Relaxed point defects in In3GaN4 (P63mc)

Each is one defect in a periodic cell, named by the atoms that it adds and removes. Nearby atoms may have rearranged, and its site needn't be the most stable one. Unless it was free, the lattice is the bulk crystal's, which may come from another functional.

One N vacancy (Ga12In36N47, charge +1), loosely relaxed in r2SCAN:
95
Lattice="0 0 -11.1805 0 -11.9613 0 -10.3588 -5.9807 0" pbc="T T T"
N -8.556 -16.844 -10.565
N -6.957 -14.071 -10.563
N -8.753 -10.949 -10.564
N -5.07 -10.899 -10.555
N -1.804 -10.865 -10.566
N -3.402 -8.089 -10.564
N -1.604 -4.97 -10.563
N -5.289 -4.918 -10.554
N -0.001 -2.123 -10.556
N -3.46 -13.955 -10.347
N -6.902 -7.97 -10.347
In -6.892 -13.999 -8.394
Ga -3.454 -13.954 -8.399
In -1.769 -10.956 -8.397
In -8.66 -10.93 -8.395
In -5.153 -10.948 -8.386
Ga -6.905 -7.972 -8.399
In -3.467 -8.017 -8.395
In -8.589 -4.974 -8.396
In -5.204 -4.968 -8.385
In -1.698 -4.95 -8.395
In 0 -2.026 -8.386
Ga 0 -7.972 -8.115
N -8.731 -13.016 -7.773
N -5.076 -13.021 -7.766
N 0 -9.852 -7.771
N -6.907 -9.845 -7.765
N -8.527 -7.037 -7.766
N -5.283 -7.041 -7.765
N -1.627 -7.036 -7.772
N -3.45 -3.865 -7.765
N -1.833 -1.057 -7.766
N -3.45 -9.969 -7.547
N -6.907 -3.989 -7.546
N 0.001 -3.991 -7.547
In -8.638 -12.96 -5.562
In -5.146 -12.972 -5.591
Ga -3.454 -9.969 -5.602
In 0 -9.958 -5.561
In -6.902 -9.927 -5.59
In -8.604 -6.998 -5.59
In -5.214 -6.991 -5.59
In -1.722 -6.98 -5.562
Ga -6.904 -3.989 -5.601
Ga 0 -3.985 -5.602
In -3.456 -3.946 -5.59
In -1.757 -1.018 -5.59
N -6.901 -14.078 -4.969
N -8.737 -10.896 -4.969
N -5.073 -10.9 -4.972
N -1.835 -10.905 -4.967
N -3.459 -8.097 -4.969
N -8.524 -4.924 -4.966
N -5.286 -4.92 -4.971
N -1.623 -4.916 -4.969
N -0.001 -2.117 -4.97
N -0.001 -7.97 -4.788
N -3.454 -13.951 -4.748
N -6.908 -7.97 -4.748
In -6.903 -13.991 -2.793
Ga -3.454 -13.952 -2.802
In -8.659 -10.942 -2.792
In -5.154 -10.948 -2.8
In -1.757 -10.949 -2.79
Ga -6.906 -7.971 -2.802
In -3.457 -8.01 -2.793
Ga 0 -7.97 -2.841
In -8.601 -4.967 -2.79
In -5.205 -4.967 -2.799
In -1.697 -4.961 -2.792
In -0.001 -2.025 -2.799
N -8.746 -13.024 -2.188
N -5.077 -13.02 -2.172
N -1.832 -13.017 -2.17
N -6.906 -9.843 -2.171
N 0 -9.831 -2.187
N -8.528 -7.036 -2.171
N -5.282 -7.039 -2.171
N -1.613 -7.043 -2.188
N -3.451 -3.864 -2.171
N -10.357 -9.965 -1.956
N -3.456 -9.971 -1.958
N -6.902 -3.989 -1.957
In -8.75 -13.026 -0.013
In -5.168 -12.973 -0.008
In -1.75 -12.963 -0.005
Ga -3.452 -9.967 -0.019
In -6.913 -9.943 -0.007
In -0.001 -9.831 -0.012
In -8.612 -6.98 -0.006
In -5.191 -6.992 -0.007
In -1.611 -7.045 -0.014
Ga -6.907 -3.987 -0.018
In -3.444 -3.965 -0.007
Ga 0.001 -3.99 -0.017

One Ga vacancy (Ga11In36N48, charge -3), loosely relaxed in r2SCAN:
95
Lattice="0 0 -11.1805 0 -11.9613 0 -10.3588 -5.9807 0" pbc="T T T"
In -8.69 -12.994 -11.133
In -0.001 -9.899 -11.141
In -1.673 -7.012 -11.135
N -6.889 -14.087 -10.569
N -8.738 -10.885 -10.568
N -5.082 -10.906 -10.557
N -1.848 -10.912 -10.569
N -3.473 -8.106 -10.569
N -8.513 -4.931 -10.569
N -5.279 -4.926 -10.557
N -1.623 -4.904 -10.568
N -0.002 -2.11 -10.558
N -0.003 -7.973 -10.479
N -3.454 -13.953 -10.356
N -6.909 -7.973 -10.356
In -6.9 -13.994 -8.385
Ga -3.453 -13.953 -8.402
In -5.183 -10.965 -8.374
In -8.665 -10.944 -8.385
In -1.763 -10.948 -8.386
Ga -6.909 -7.973 -8.402
In -3.461 -8.013 -8.385
In -8.597 -4.968 -8.386
In -5.177 -4.984 -8.374
In -1.696 -4.963 -8.385
In -0.002 -1.995 -8.375
N -5.035 -13.026 -7.775
N -6.896 -9.811 -7.776
N -8.506 -7.068 -7.775
N -5.326 -7.046 -7.775
N -3.465 -3.829 -7.776
N -1.855 -1.086 -7.775
N -8.433 -12.847 -7.658
N -0.001 -10.19 -7.661
N -1.929 -6.865 -7.657
N -3.481 -9.984 -7.547
N -6.879 -4.004 -7.547
N -0.001 -3.959 -7.546
In -8.667 -12.978 -5.614
In -5.172 -12.995 -5.618
In -1.763 -12.949 -5.618
Ga -3.467 -9.977 -5.604
In -6.935 -9.941 -5.619
In -0.001 -9.924 -5.614
In -8.598 -6.968 -5.618
In -5.189 -7.015 -5.619
In -1.695 -6.997 -5.613
Ga -6.893 -3.996 -5.604
In -3.426 -3.961 -5.619
Ga -0.001 -3.974 -5.603
N -5.102 -10.918 -4.979
N -5.259 -4.938 -4.979
N -0.002 -2.087 -4.979
N -6.895 -14.106 -4.941
N -8.757 -10.88 -4.939
N -1.862 -10.9 -4.944
N -3.468 -8.125 -4.941
N -8.499 -4.919 -4.944
N -1.604 -4.898 -4.94
N -3.454 -13.954 -4.76
N -6.908 -7.974 -4.76
N -0.002 -7.973 -4.721
In -8.605 -16.925 -2.795
In -6.911 -13.991 -2.793
Ga -3.454 -13.953 -2.819
In -8.664 -10.951 -2.791
In -5.155 -10.95 -2.815
In -1.755 -10.945 -2.795
Ga -6.907 -7.973 -2.819
In -3.451 -8.01 -2.793
Ga -0.002 -7.971 -2.77
In -5.204 -4.97 -2.815
In -1.697 -4.97 -2.792
In -0.001 -2.025 -2.815
N -8.718 -13.01 -2.17
N -5.069 -13.018 -2.174
N -0.001 -9.869 -2.175
N -6.902 -9.84 -2.173
N -8.527 -7.046 -2.174
N -5.292 -7.038 -2.174
N -1.643 -7.028 -2.171
N -3.458 -3.859 -2.173
N -1.834 -1.066 -2.174
N -3.465 -9.977 -1.954
N -6.894 -3.996 -1.954
N 0 -3.976 -1.953
In -5.154 -12.976 -0.002
In -1.756 -12.972 -0.002
Ga -3.456 -9.97 -0.01
In -6.909 -9.934 -0.001
In -8.606 -6.991 -0.002
In -5.209 -6.996 -0.002
Ga -6.904 -3.99 -0.01
In -3.451 -3.953 -0.001
Ga -0.001 -3.987 -0.009

One Ga vacancy (Ga11In36N48, charge -2, atomic moments summing to 0.7 μB), loosely relaxed in r2SCAN:
95
Lattice="0 0 -11.1805 0 -11.9613 0 -10.3588 -5.9807 0" pbc="T T T"
In -10.353 -15.877 -11.124
In -1.669 -7.004 -11.131
N -6.892 -14.087 -10.585
N -8.738 -10.885 -10.582
N -5.081 -10.906 -10.563
N -1.845 -10.908 -10.566
N -3.464 -8.106 -10.564
N -8.507 -4.935 -10.569
N -5.278 -4.929 -10.554
N -1.624 -4.896 -10.567
N -0.004 -2.106 -10.554
N -10.337 -13.936 -10.44
N -3.46 -13.948 -10.353
N -6.908 -7.978 -10.354
In -6.867 -14.048 -8.428
Ga -3.468 -13.949 -8.403
In -5.162 -10.955 -8.389
In -8.683 -10.881 -8.424
In -1.758 -10.948 -8.387
Ga -6.911 -7.987 -8.403
In -3.449 -8.013 -8.387
In -8.596 -4.998 -8.391
In -5.179 -5.004 -8.375
In -1.719 -4.942 -8.392
In -0.017 -1.985 -8.374
N -5.072 -13.019 -7.773
N -6.898 -9.839 -7.774
N -8.507 -7.089 -7.77
N -5.323 -7.066 -7.771
N -3.485 -3.822 -7.771
N -1.875 -1.082 -7.769
N -10.347 -16.174 -7.663
N -8.373 -12.809 -7.632
N -1.944 -6.834 -7.635
N -3.472 -9.98 -7.544
N -6.887 -4.017 -7.549
N -0.014 -3.96 -7.549
In -5.159 -12.992 -5.609
In -1.763 -12.954 -5.611
Ga -3.462 -9.975 -5.6
In -6.923 -9.933 -5.609
In -0.006 -9.949 -5.612
In -8.598 -6.971 -5.613
In -5.19 -7.013 -5.613
In -1.719 -6.989 -5.593
Ga -6.897 -4.001 -5.604
In -3.428 -3.962 -5.614
Ga -0.005 -3.976 -5.602
In -8.687 -12.991 -5.546
N -6.902 -14.096 -4.961
N -8.751 -10.89 -4.959
N -5.097 -10.917 -4.982
N -5.264 -4.934 -4.979
N 0 -2.093 -4.98
N -1.863 -10.905 -4.936
N -3.471 -8.126 -4.931
N -8.5 -4.92 -4.939
N -1.604 -4.897 -4.932
N -6.907 -7.972 -4.758
N -3.454 -1.997 -4.758
N -0.022 -7.985 -4.735
In -8.607 -16.926 -2.788
In -6.901 -13.996 -2.799
In -8.663 -10.941 -2.799
In -5.151 -10.948 -2.817
In -1.753 -10.946 -2.785
Ga -6.907 -7.969 -2.817
In -3.454 -8.011 -2.781
Ga -0.008 -7.979 -2.776
In -5.203 -4.973 -2.814
In -1.698 -4.966 -2.784
Ga -3.451 -1.993 -2.817
In -0.002 -2.022 -2.814
N -8.719 -13.01 -2.207
N -5.069 -13.018 -2.183
N 0 -9.862 -2.165
N -6.901 -9.841 -2.182
N -8.527 -7.047 -2.175
N -5.293 -7.038 -2.169
N -1.637 -7.031 -2.168
N -3.46 -3.86 -2.171
N -1.834 -1.066 -2.172
N -10.356 -9.955 -1.956
N -3.465 -9.978 -1.952
N -6.893 -3.995 -1.959
In -8.68 -12.986 -0.002
In -5.149 -12.971 -0.016
In -1.757 -12.969 -0.002
Ga -3.453 -9.97 -0.011
In -6.902 -9.931 -0.016
In -8.605 -6.996 -0.005
In -5.205 -6.999 0
Ga -6.9 -4 -0.017
Ga -0.005 -3.977 -0.015
In -3.456 -3.95 -0.003

One In vacancy (Ga12In35N48, charge -3), loosely relaxed in r2SCAN:
95
Lattice="0 0 -11.1805 0 -11.9613 0 -10.3588 -5.9807 0" pbc="T T T"
In -8.786 -12.959 -11.17
Ga -3.484 -9.967 -11.169
In -6.898 -9.916 -11.173
In -0.08 -9.83 -11.171
In -5.155 -7.01 -11.155
In -3.413 -3.993 -11.156
Ga -0.016 -3.963 -11.167
In -1.766 -1.031 -11.174
N -8.551 -16.858 -10.585
N -6.938 -14.069 -10.585
N -5.113 -10.956 -10.569
N -8.728 -10.871 -10.561
N -1.856 -10.928 -10.563
N -10.333 -8.037 -10.568
N -5.298 -4.915 -10.56
N -3.584 -8.208 -10.523
N -1.591 -4.754 -10.522
N -3.483 -13.946 -10.347
N -6.93 -7.951 -10.347
N -10.29 -13.993 -10.241
In -3.383 -8 -8.464
In -1.67 -5.029 -8.462
In -8.613 -16.921 -8.425
Ga -10.355 -13.954 -8.379
In -6.916 -13.985 -8.424
In -1.757 -10.957 -8.4
In -8.654 -10.941 -8.398
In -5.133 -10.938 -8.407
In -10.357 -8.028 -8.406
Ga -6.887 -7.958 -8.408
In -5.202 -4.971 -8.389
Ga -3.455 -2.015 -8.408
N -5.075 -13.025 -7.768
N -6.892 -9.835 -7.766
N -8.523 -7.035 -7.767
N -5.266 -7.039 -7.76
N -3.444 -3.881 -7.759
N -1.833 -1.075 -7.766
N -8.708 -13.001 -7.74
N -0.002 -9.879 -7.741
N -1.603 -7.049 -7.666
N -6.913 -15.946 -7.555
N -10.349 -9.975 -7.54
N -3.442 -9.973 -7.542
In -10.35 -15.935 -5.594
In -8.638 -12.973 -5.593
In -5.146 -12.989 -5.604
Ga -3.451 -9.964 -5.604
In -6.902 -9.934 -5.599
In -8.59 -6.991 -5.603
In -5.18 -7.012 -5.598
Ga -6.895 -3.994 -5.607
In -3.423 -3.97 -5.596
Ga -0.003 -3.992 -5.603
In -1.752 -1.017 -5.6
In -1.695 -6.997 -5.479
N -6.888 -14.091 -4.958
N -8.729 -10.898 -4.957
N -5.077 -10.919 -4.975
N -1.833 -10.914 -4.958
N -10.347 -8.086 -4.974
N -8.507 -4.93 -4.957
N -5.275 -4.929 -4.969
N -3.472 -8.129 -4.936
N -1.602 -4.891 -4.933
N -10.298 -13.989 -4.78
N -6.9 -7.975 -4.756
N -3.447 -1.998 -4.756
In -8.611 -16.919 -2.783
In -6.916 -13.987 -2.783
In -8.665 -10.946 -2.784
In -5.154 -10.95 -2.803
In -1.759 -10.945 -2.785
In -10.358 -8.006 -2.803
Ga -6.894 -7.966 -2.807
Ga -0.019 -7.961 -2.819
In -5.196 -4.975 -2.791
Ga -3.452 -2.005 -2.808
In -3.419 -8.001 -2.7
In -1.687 -5.001 -2.696
N -1.613 -7.046 -2.443
N -8.737 -13.018 -2.174
N -5.073 -13.027 -2.188
N -6.901 -9.838 -2.175
N -0.003 -9.846 -2.175
N -8.521 -7.036 -2.187
N -5.294 -7.037 -2.163
N -3.46 -3.858 -2.165
N -1.834 -1.066 -2.175
N -6.901 -3.991 -1.959
N -3.467 -10.004 -1.946
N -10.335 -9.94 -1.944
Ga -6.92 -15.941 -0.008
In -5.181 -13 -0.012
In -8.599 -6.954 -0.011

One In vacancy (Ga12In35N48, charge -2, atomic moments summing to 0.7 μB), loosely relaxed in r2SCAN:
95
Lattice="0 0 -11.1805 0 -11.9613 0 -10.3588 -5.9807 0" pbc="T T T"
Ga -3.481 -9.979 -11.173
In -6.89 -9.904 -11.179
In -5.131 -7.003 -11.158
In -3.402 -4.007 -11.157
Ga -0.017 -3.956 -11.169
In -1.773 -1.046 -11.178
N -8.563 -16.841 -10.577
N -6.973 -14.063 -10.58
N -5.11 -10.951 -10.569
N -8.725 -10.857 -10.559
N -1.862 -10.939 -10.562
N -10.33 -8.035 -10.567
N -5.299 -4.912 -10.558
N -3.554 -8.212 -10.498
N -1.578 -4.785 -10.518
N -3.493 -13.959 -10.349
N -6.908 -7.937 -10.35
N -10.252 -14.027 -10.237
In -8.609 -16.926 -8.409
In -6.912 -13.985 -8.411
In -1.766 -10.961 -8.396
In -8.656 -10.933 -8.394
In -5.136 -10.937 -8.406
Ga -6.886 -7.958 -8.407
In -3.409 -8.004 -8.426
In -5.199 -4.97 -8.386
In -1.681 -5.003 -8.447
Ga -3.458 -2.013 -8.407
In -0.001 -2.045 -8.405
Ga -0.031 -7.958 -8.322
N -8.727 -13.008 -7.762
N -5.078 -13.021 -7.77
N -0.005 -9.865 -7.76
N -6.893 -9.835 -7.767
N -8.523 -7.037 -7.77
N -5.273 -7.036 -7.751
N -3.45 -3.874 -7.753
N -1.835 -1.074 -7.767
N -1.623 -7.037 -7.672
N -6.911 -15.946 -7.556
N -10.35 -9.972 -7.538
N -3.445 -9.978 -7.537
In -10.352 -15.937 -5.598
In -8.639 -12.971 -5.598
In -5.143 -12.985 -5.603
Ga -3.452 -9.967 -5.599
In -6.897 -9.931 -5.598
In -8.591 -6.997 -5.603
In -5.185 -7.006 -5.586
Ga -6.894 -3.993 -5.607
In -3.426 -3.967 -5.589
Ga -0.003 -3.99 -5.601
In -1.752 -1.023 -5.599
In -1.698 -6.99 -5.472
N -6.891 -14.087 -4.968
N -8.727 -10.899 -4.968
N -5.076 -10.917 -4.971
N -1.83 -10.916 -4.966
N -10.347 -8.088 -4.972
N -8.51 -4.931 -4.97
N -5.277 -4.925 -4.963
N -3.471 -8.127 -4.94
N -1.603 -4.891 -4.932
N -10.3 -13.989 -4.793
N -6.901 -7.974 -4.752
N -3.45 -1.996 -4.754
In -8.603 -16.925 -2.798
In -6.911 -13.99 -2.796
In -5.152 -10.95 -2.8
In -1.765 -10.953 -2.797
In -8.664 -10.935 -2.797
In -10.357 -8.007 -2.802
Ga -6.891 -7.965 -2.804
Ga -0.019 -7.962 -2.833
In -5.194 -4.973 -2.786
Ga -3.453 -2.008 -2.806
In -3.415 -8.002 -2.711
In -1.684 -5.006 -2.697
N -1.604 -7.053 -2.417
N -8.737 -13.015 -2.189
N -5.076 -13.029 -2.184
N -6.9 -9.838 -2.175
N -0.002 -9.85 -2.191
N -8.519 -7.034 -2.184
N -5.285 -7.038 -2.159
N -3.455 -3.861 -2.161
N -1.835 -1.068 -2.175
N -6.904 -3.989 -1.959
N -3.462 -10.002 -1.943
N -10.334 -9.942 -1.943
Ga -6.921 -15.94 -0.012
In -5.187 -13 -0.013
In -8.749 -12.905 -0.032
In -0.091 -9.907 -0.032
In -8.594 -6.954 -0.011

One interstitial N atom (Ga12In36N49, charge +1, atomic moments summing to 1.4 μB), loosely relaxed in r2SCAN:
97
Lattice="0 0 -11.1805 0 -11.9613 0 -10.3588 -5.9807 0" pbc="T T T"
In -6.896 -9.936 -11.169
In -5.199 -7.001 -11.168
In -10.323 -15.909 -11.112
Ga -3.471 -9.958 -11.123
In -1.74 -1.047 -11.112
N -8.723 -10.916 -10.556
N -10.327 -8.12 -10.569
N -8.491 -4.938 -10.57
N -5.265 -4.927 -10.556
N -6.889 -14.084 -10.548
N -5.076 -10.916 -10.526
N -1.824 -10.907 -10.53
N -3.442 -8.088 -10.528
N -1.607 -4.932 -10.548
N -10.343 -13.934 -10.34
N -6.895 -7.979 -10.327
N -3.46 -2.015 -10.339
In -6.883 -13.997 -8.381
Ga -10.335 -13.933 -8.408
In -8.64 -10.968 -8.395
In -5.149 -10.965 -8.372
In -10.296 -8.05 -8.419
Ga -6.886 -7.983 -8.389
In -3.436 -8.002 -8.373
In -8.536 -5 -8.42
In -5.178 -4.974 -8.394
In -1.68 -4.982 -8.381
Ga -3.456 -2.02 -8.408
In -1.729 -10.961 -8.323
N -10.296 -15.823 -7.833
N -6.897 -9.851 -7.753
N -5.274 -7.043 -7.754
N -1.801 -1.111 -7.831
N -8.713 -13.031 -7.745
N -5.048 -13.031 -7.747
N -1.599 -7.055 -7.748
N -8.507 -7.05 -7.745
N -3.43 -3.877 -7.745
N -10.336 -9.993 -7.536
N -3.448 -9.972 -7.505
N -6.874 -3.997 -7.536
In -10.017 -15.805 -5.719
In -1.676 -1.362 -5.716
In -8.615 -12.964 -5.577
In -5.119 -12.969 -5.586
Ga -10.322 -10.048 -5.592
In -6.967 -9.922 -5.589
Ga -3.713 -9.818 -5.613
In -8.592 -7.001 -5.577
In -1.689 -7.026 -5.586
In -5.249 -6.945 -5.591
Ga -6.819 -3.98 -5.593
In -3.44 -3.998 -5.577
N -1.265 -11.229 -5.299
N -6.87 -14.079 -4.965
N -3.502 -8.022 -4.951
N -1.602 -4.954 -4.966
N -8.727 -10.94 -4.934
N -5.162 -10.9 -4.95
N -10.275 -8.198 -4.936
N -8.399 -4.944 -4.937
N -5.248 -4.913 -4.935
N -10.336 -13.972 -4.746
N -6.897 -7.978 -4.737
N -3.425 -2.003 -4.746
N -2.216 -10.681 -4.614
Ga -10.344 -13.97 -2.794
In -6.883 -13.996 -2.796
In -8.649 -10.96 -2.77
In -5.159 -10.948 -2.777
In -10.342 -8.025 -2.771
Ga -6.897 -7.978 -2.796
In -3.458 -8.004 -2.778
In -8.583 -4.974 -2.772
In -5.192 -4.972 -2.77
In -1.682 -4.984 -2.797
Ga -3.431 -1.997 -2.793
In -1.757 -10.947 -2.462
N -8.721 -13.039 -2.173
N -5.05 -13.021 -2.174
N -6.906 -9.844 -2.155
N -1.609 -7.06 -2.175
N -8.518 -7.045 -2.173
N -5.285 -7.041 -2.154
N -3.429 -3.87 -2.174
N -10.329 -15.829 -2.127
N -1.813 -1.083 -2.127
N -10.352 -9.989 -1.946
N -3.505 -9.94 -1.882
N -6.886 -3.986 -1.947
In -8.637 -12.985 -0.006
In -5.139 -12.979 -0.001
Ga -10.345 -9.993 -0.01
In -8.58 -7.008 -0.013
In -1.688 -7.001 -0.002
Ga -6.877 -3.987 -0.011
In -3.432 -3.967 -0.007

One interstitial N atom (Ga12In36N49, charge +3), loosely relaxed in r2SCAN:
97
Lattice="0 0 -11.1805 0 -11.9613 0 -10.3588 -5.9807 0" pbc="T T T"
In -6.902 -9.935 -11.172
In -5.205 -6.995 -11.174
In -10.27 -15.885 -11.088
Ga -3.502 -9.941 -11.124
In -1.735 -1.105 -11.087
N -6.889 -14.082 -10.551
N -8.721 -10.917 -10.551
N -1.814 -10.913 -10.599
N -10.312 -8.129 -10.561
N -3.441 -8.085 -10.55
N -8.476 -4.944 -10.558
N -5.265 -4.929 -10.551
N -5.077 -10.92 -10.547
N -1.606 -4.933 -10.549
N -10.342 -13.924 -10.33
N -6.888 -7.983 -10.325
N -3.468 -2.023 -10.33
In -6.896 -13.998 -8.389
Ga -10.347 -13.905 -8.408
In -8.645 -10.968 -8.395
In -5.173 -10.981 -8.405
In -1.743 -10.952 -8.395
In -10.267 -8.048 -8.424
Ga -6.874 -7.989 -8.391
In -3.433 -7.97 -8.409
In -8.523 -5.022 -8.421
In -5.181 -4.968 -8.395
In -1.684 -4.966 -8.388
Ga -3.488 -2.024 -8.408
N -10.32 -15.834 -7.825
N -5.062 -13.029 -7.751
N -1.606 -7.042 -7.753
N -1.802 -1.085 -7.827
N -8.722 -13.035 -7.731
N -6.894 -9.857 -7.748
N -8.494 -7.056 -7.738
N -5.266 -7.041 -7.746
N -3.432 -3.868 -7.729
N -3.459 -9.962 -7.559
N -10.341 -9.982 -7.524
N -6.883 -3.994 -7.526
In -9.853 -15.685 -5.781
Ga -3.9 -9.706 -5.755
In -1.702 -1.58 -5.785
In -5.127 -12.984 -5.6
In -8.595 -12.926 -5.567
Ga -10.316 -10.064 -5.587
In -6.984 -9.916 -5.595
In -8.582 -7.009 -5.582
In -1.677 -7.011 -5.602
In -5.266 -6.935 -5.594
Ga -6.807 -3.977 -5.589
In -3.466 -4.035 -5.565
N -1.334 -11.208 -5.259
N -6.876 -14.079 -4.957
N -5.119 -10.898 -4.963
N -3.48 -8.054 -4.963
N -1.605 -4.949 -4.956
N -8.722 -10.923 -4.915
N -10.277 -8.182 -4.928
N -8.414 -4.953 -4.928
N -5.266 -4.925 -4.915
N -10.334 -13.954 -4.744
N -2.165 -10.725 -4.651
N -6.893 -7.982 -4.733
N -3.441 -2.016 -4.743
Ga -10.344 -13.956 -2.786
In -6.888 -13.995 -2.784
In -5.161 -10.953 -2.774
In -10.335 -8.025 -2.756
Ga -6.89 -7.981 -2.79
In -3.452 -7.996 -2.774
In -8.576 -4.981 -2.755
In -1.683 -4.978 -2.782
Ga -3.44 -2.002 -2.785
In -8.646 -10.96 -2.748
In -5.191 -4.973 -2.746
N -8.724 -13.038 -2.169
N -5.05 -13.02 -2.184
In -1.723 -10.964 -2.178
N -6.896 -9.848 -2.159
N -1.609 -7.059 -2.183
N -8.513 -7.048 -2.171
N -5.277 -7.046 -2.16
N -3.431 -3.868 -2.168
N -10.316 -15.82 -2.126
N -1.815 -1.097 -2.123
N -10.35 -9.986 -1.943
N -3.501 -9.94 -1.904
N -6.888 -3.986 -1.942
In -8.631 -12.977 -0.004
In -5.141 -12.987 -0.012
Ga -10.341 -10.005 -0.007
In -8.57 -7.011 -0.011
In -1.684 -6.994 -0.01
Ga -6.866 -3.983 -0.006
In -3.436 -3.98 -0.002

One interstitial N atom (Ga12In36N49, charge -1), loosely relaxed in r2SCAN:
97
Lattice="0 0 -11.1805 0 -11.9613 0 -10.3588 -5.9807 0" pbc="T T T"
In -6.88 -9.932 -11.169
In -8.577 -7.004 -11.171
Ga -10.335 -9.977 -11.097
In -1.669 -6.968 -11.076
In -3.397 -3.969 -11.089
N -5.05 -10.915 -10.564
N -3.446 -8.117 -10.578
N -8.51 -4.927 -10.563
N -5.28 -4.933 -10.583
N -6.886 -14.084 -10.546
N -8.692 -10.915 -10.525
N -1.808 -10.911 -10.541
N -10.332 -8.085 -10.525
N -3.434 -13.927 -10.352
N -1.579 -4.914 -10.382
N -10.308 -13.978 -10.348
N -6.878 -7.975 -10.323
Ga -10.322 -13.997 -8.411
In -6.902 -13.991 -8.374
Ga -3.462 -13.925 -8.416
In -8.629 -10.959 -8.366
In -5.137 -10.958 -8.4
In -1.738 -10.965 -8.369
In -10.337 -8.008 -8.364
Ga -6.881 -7.977 -8.381
In -3.467 -8.05 -8.42
In -8.596 -4.979 -8.399
In -5.245 -4.987 -8.428
In -1.702 -4.98 -8.061
N -3.552 -3.812 -7.86
N -10.336 -15.858 -7.751
N -5.08 -13.008 -7.755
N -6.866 -9.843 -7.757
N -1.605 -7.163 -7.85
N -8.491 -7.036 -7.758
N -8.734 -13.031 -7.739
N -5.259 -7.041 -7.741
N -1.827 -1.079 -7.746
N -3.445 -9.997 -7.532
N -10.257 -9.934 -7.48
N -6.915 -3.992 -7.538
In -1.776 -7.246 -5.686
N -2.124 -5.185 -5.673
In -3.727 -3.882 -5.704
In -10.354 -15.942 -5.58
Ga -6.965 -15.933 -5.592
In -5.167 -12.979 -5.584
In -8.693 -12.94 -5.567
Ga -3.449 -10.05 -5.585
Ga -10.098 -9.858 -5.554
In -6.788 -9.905 -5.592
In -5.148 -6.977 -5.561
In -8.527 -6.943 -5.591
In -1.724 -1.081 -5.575
N -6.929 -14.069 -4.974
N -1.816 -10.954 -4.975
N -8.542 -16.861 -4.942
N -5.042 -10.955 -4.939
N -8.552 -10.884 -4.933
N -3.507 -8.223 -4.905
N -10.255 -8.006 -4.936
N -5.406 -4.929 -4.917
N -6.861 -7.958 -4.743
N -0.021 -7.983 -4.739
N -1.152 -4.811 -4.715
N -3.456 -2.015 -4.739
In -6.901 -13.995 -2.808
In -5.129 -10.963 -2.778
In -1.734 -10.973 -2.808
In -8.627 -10.94 -2.77
In -10.327 -8.028 -2.773
Ga -6.876 -7.973 -2.803
Ga -0.007 -7.964 -2.787
In -8.59 -4.975 -2.782
In -5.186 -4.962 -2.759
Ga -3.432 -2.03 -2.789
In -3.421 -8.022 -2.749
In -1.642 -4.963 -2.685
N -10.351 -15.832 -2.178
N -8.727 -13.023 -2.175
N -5.061 -13.043 -2.177
N -6.866 -9.838 -2.152
N -8.492 -7.043 -2.155
N -5.26 -7.042 -2.17
N -1.812 -1.08 -2.171
N -1.606 -7.048 -2.091
N -3.432 -3.881 -2.109
N -6.9 -15.944 -1.949
N -10.292 -9.96 -1.857
N -3.422 -10 -1.946
In -10.347 -15.922 -0.013
In -8.635 -12.977 -0.005
In -5.138 -12.989 -0.014
Ga -3.424 -9.99 -0.012
In -5.19 -7.003 -0.012
Ga -6.895 -3.986 -0.014
In -1.727 -1.018 -0.001
